Relaxed structures: Cmcm KCuO2(010) on R3m MoS2(0001)

3 cells of KCuO2(010) on 8 of MoS2(0001), with [001] along [10-10]; the film is strained by +1.8% and −1.5% in the plane and −0.1% along its normal. The learned potential PET-MAD placed the film on the substrate, for up to three pairs of terminations. DFT then relaxed up to 6 Å on each side of the interface, with the rest of the substrate held and the rest of the film rigid, and the same atoms of each slab alone.

The interface (24 Cu, 24 K, 32 Mo, 48 O and 64 S atoms), relaxed in r2SCAN+rVV10:
192
Lattice="0 5.5037 0 -12.7102 0 0 0 0 60.48" pbc="T T F"
S -11.123 0.926 7.066
S -7.946 0.926 7.066
S -4.768 0.926 7.066
S -1.591 0.926 7.066
S -9.535 3.678 7.066
S -6.357 3.678 7.066
S -3.18 3.678 7.066
S -0.002 3.678 7.066
Mo -9.535 0.008 8.62
Mo -6.358 0.008 8.62
Mo -3.18 0.008 8.62
Mo -0.003 0.008 8.62
Mo -11.124 2.76 8.62
Mo -7.946 2.76 8.62
Mo -4.769 2.76 8.62
Mo -1.591 2.76 8.62
S -11.123 0.927 10.174
S -7.946 0.927 10.174
S -4.768 0.927 10.174
S -1.591 0.927 10.174
S -9.535 3.679 10.174
S -6.357 3.679 10.174
S -3.179 3.679 10.174
S -0.002 3.679 10.174
S -9.533 0 13.209
S -6.355 0 13.209
S -3.178 0 13.209
S 0 0 13.209
S -11.121 2.752 13.209
S -7.944 2.752 13.209
S -4.766 2.752 13.209
S -1.589 2.752 13.209
Mo -9.533 1.835 14.764
Mo -6.355 1.835 14.764
Mo -3.178 1.835 14.764
Mo 0 1.835 14.764
Mo -11.121 4.586 14.764
Mo -7.944 4.586 14.764
Mo -4.766 4.586 14.764
Mo -1.589 4.586 14.764
S -9.533 0 16.319
S -6.355 0 16.319
S -3.178 0 16.319
S 0 0 16.319
S -11.121 2.752 16.319
S -7.944 2.752 16.319
S -4.766 2.752 16.319
S -1.589 2.752 16.319
S -9.533 1.835 19.412
S -6.355 1.835 19.412
S -3.178 1.835 19.412
S 0 1.835 19.412
S -11.121 4.586 19.412
S -7.944 4.586 19.412
S -4.766 4.586 19.412
S -1.589 4.586 19.412
Mo -11.121 0.917 20.966
Mo -7.944 0.917 20.966
Mo -4.766 0.917 20.966
Mo -1.589 0.917 20.966
Mo -9.533 3.669 20.966
Mo -6.355 3.669 20.966
Mo -3.178 3.669 20.966
Mo 0 3.669 20.966
S -9.533 1.835 22.521
S -6.355 1.835 22.521
S -3.178 1.835 22.521
S 0 1.835 22.521
S -11.121 4.586 22.521
S -7.944 4.586 22.521
S -4.766 4.586 22.521
S -1.589 4.586 22.521
S -11.122 0.9 25.573
S -7.945 0.902 25.574
S -4.767 0.906 25.575
S -1.589 0.904 25.574
S -9.533 3.652 25.575
S -6.356 3.656 25.574
S -3.178 3.656 25.573
S -0.001 3.653 25.575
Mo -11.123 2.733 27.128
Mo -7.943 2.736 27.128
Mo -4.766 2.742 27.128
Mo -1.591 2.738 27.128
Mo -9.534 5.488 27.126
Mo -6.356 5.489 27.126
Mo -3.178 5.49 27.126
Mo 0 5.488 27.127
S -11.122 0.9 28.686
S -7.943 0.902 28.682
S -4.766 0.908 28.675
S -1.591 0.904 28.68
S -9.534 3.648 28.675
S 0.001 3.65 28.677
S -6.357 3.656 28.683
S -3.178 3.658 28.685
K -4.902 4.908 31.69
K -9.141 4.999 31.704
K -0.667 4.975 31.702
O -11.264 0.801 32.72
O -7.009 0.786 32.716
O -2.796 0.781 32.715
O -11.258 3.622 32.719
O -7.028 3.607 32.716
O -2.78 3.602 32.716
Cu -11.259 2.211 33.879
Cu -7.017 2.196 33.875
Cu -2.786 2.191 33.875
Cu -7.017 4.948 33.954
Cu -2.787 4.943 33.954
Cu -11.259 4.962 33.958
O -2.786 0.849 35.118
O -11.257 0.867 35.122
O -7.014 0.853 35.118
O -7.019 3.54 35.118
O -2.783 3.535 35.118
O -11.256 3.553 35.122
K -9.136 2.2 36.242
K -4.901 2.196 36.243
K -0.667 2.199 36.244
K -11.262 4.951 37.364
K -7.026 4.951 37.364
K -2.789 4.951 37.364
O -9.144 0.795 38.486
O -4.907 0.795 38.486
O -0.67 0.795 38.486
O -9.144 3.603 38.486
O -4.907 3.603 38.486
O -0.67 3.603 38.486
Cu -9.144 2.199 39.666
Cu -4.907 2.199 39.666
Cu -0.67 2.199 39.666
Cu -9.144 4.951 39.729
Cu -4.907 4.951 39.729
Cu -0.67 4.951 39.729
O -9.144 0.851 40.909
O -4.908 0.851 40.909
O -0.671 0.851 40.909
O -9.144 3.547 40.909
O -4.907 3.547 40.909
O -0.671 3.547 40.909
K -11.262 2.199 42.032
K -7.026 2.199 42.032
K -2.789 2.199 42.032
K -9.144 4.951 43.156
K -4.907 4.951 43.156
K -0.67 4.951 43.156
O -11.262 0.795 44.278
O -7.025 0.795 44.278
O -2.789 0.795 44.278
O -11.262 3.603 44.278
O -7.025 3.603 44.278
O -2.789 3.603 44.278
Cu -11.262 2.199 45.458
Cu -7.025 2.199 45.458
Cu -2.789 2.199 45.458
Cu -11.262 4.951 45.522
Cu -7.025 4.951 45.522
Cu -2.789 4.951 45.522
O -11.263 0.851 46.702
O -7.026 0.851 46.702
O -2.789 0.851 46.702
O -11.263 3.547 46.702
O -7.026 3.547 46.702
O -2.789 3.547 46.702
K -9.144 2.199 47.824
K -4.907 2.199 47.824
K -0.671 2.199 47.824
K -11.256 4.948 48.942
K -7.02 4.948 48.942
K -2.783 4.948 48.942
O -9.143 0.79 50.059
O -4.907 0.79 50.059
O -0.67 0.79 50.059
O -9.145 3.607 50.061
O -4.908 3.607 50.061
O -0.671 3.607 50.061
Cu -9.142 2.198 51.224
Cu -4.905 2.198 51.224
Cu -0.668 2.198 51.224
Cu -9.141 4.951 51.303
Cu -4.904 4.951 51.303
Cu -0.668 4.951 51.303
O -9.139 0.855 52.468
O -4.903 0.855 52.468
O -0.666 0.855 52.468
O -9.14 3.544 52.466
O -4.903 3.544 52.466
O -0.666 3.544 52.466
K -11.258 2.2 53.416
K -7.021 2.2 53.416
K -2.784 2.2 53.416

The strained slab of Cmcm KCuO2(010) alone (24 Cu, 24 K and 48 O atoms), relaxed in r2SCAN+rVV10:
96
Lattice="0 5.5037 0 -12.7102 0 0 0 0 35.84" pbc="T T F"
K -9.149 4.949 7.096
K -4.912 4.949 7.096
K -0.675 4.949 7.096
O -11.268 0.789 8.048
O -7.032 0.789 8.048
O -2.795 0.789 8.048
O -11.269 3.604 8.048
O -7.032 3.604 8.048
O -2.795 3.604 8.048
Cu -11.267 2.197 9.212
Cu -7.031 2.197 9.212
Cu -2.794 2.197 9.212
Cu -11.268 4.948 9.291
Cu -7.031 4.948 9.291
Cu -2.795 4.948 9.291
O -11.267 0.852 10.454
O -7.03 0.852 10.454
O -2.794 0.852 10.454
O -11.267 3.54 10.455
O -7.03 3.54 10.455
O -2.794 3.54 10.455
K -9.147 2.196 11.572
K -4.91 2.196 11.572
K -0.674 2.196 11.572
K -11.265 4.948 12.691
K -7.028 4.948 12.691
K -2.791 4.948 12.691
O -9.146 0.792 13.813
O -4.909 0.792 13.813
O -0.672 0.792 13.813
O -9.146 3.6 13.813
O -4.909 3.6 13.813
O -0.672 3.6 13.813
Cu -9.146 2.196 14.993
Cu -4.909 2.196 14.993
Cu -0.672 2.196 14.993
Cu -9.146 4.948 15.057
Cu -4.909 4.948 15.057
Cu -0.672 4.948 15.057
O -9.146 0.848 16.237
O -4.91 0.848 16.237
O -0.673 0.848 16.237
O -9.146 3.544 16.237
O -4.91 3.544 16.237
O -0.673 3.544 16.237
K -11.265 2.196 17.359
K -7.028 2.196 17.359
K -2.791 2.196 17.359
K -9.146 4.948 18.483
K -4.909 4.948 18.483
K -0.673 4.948 18.483
O -11.264 0.792 19.606
O -7.028 0.792 19.606
O -2.791 0.792 19.606
O -11.264 3.6 19.606
O -7.028 3.6 19.606
O -2.791 3.6 19.606
Cu -11.264 2.196 20.786
Cu -7.028 2.196 20.786
Cu -2.791 2.196 20.786
Cu -11.264 4.948 20.849
Cu -7.028 4.948 20.849
Cu -2.791 4.948 20.849
O -11.265 0.848 22.029
O -7.028 0.848 22.029
O -2.791 0.848 22.029
O -11.265 3.544 22.029
O -7.028 3.544 22.029
O -2.791 3.544 22.029
K -9.146 2.196 23.151
K -4.91 2.196 23.151
K -0.673 2.196 23.151
K -11.259 4.945 24.269
K -7.022 4.945 24.269
K -2.785 4.945 24.269
O -9.146 0.787 25.387
O -4.909 0.787 25.387
O -0.672 0.787 25.387
O -9.147 3.604 25.388
O -4.91 3.604 25.388
O -0.673 3.604 25.388
Cu -9.144 2.196 26.551
Cu -4.907 2.196 26.551
Cu -0.67 2.196 26.551
Cu -9.143 4.949 26.63
Cu -4.907 4.949 26.63
Cu -0.67 4.949 26.63
O -9.142 0.852 27.795
O -4.905 0.852 27.795
O -0.668 0.852 27.795
O -9.142 3.541 27.794
O -4.905 3.541 27.794
O -0.669 3.541 27.794
K -11.26 2.197 28.744
K -7.023 2.197 28.744
K -2.786 2.197 28.744
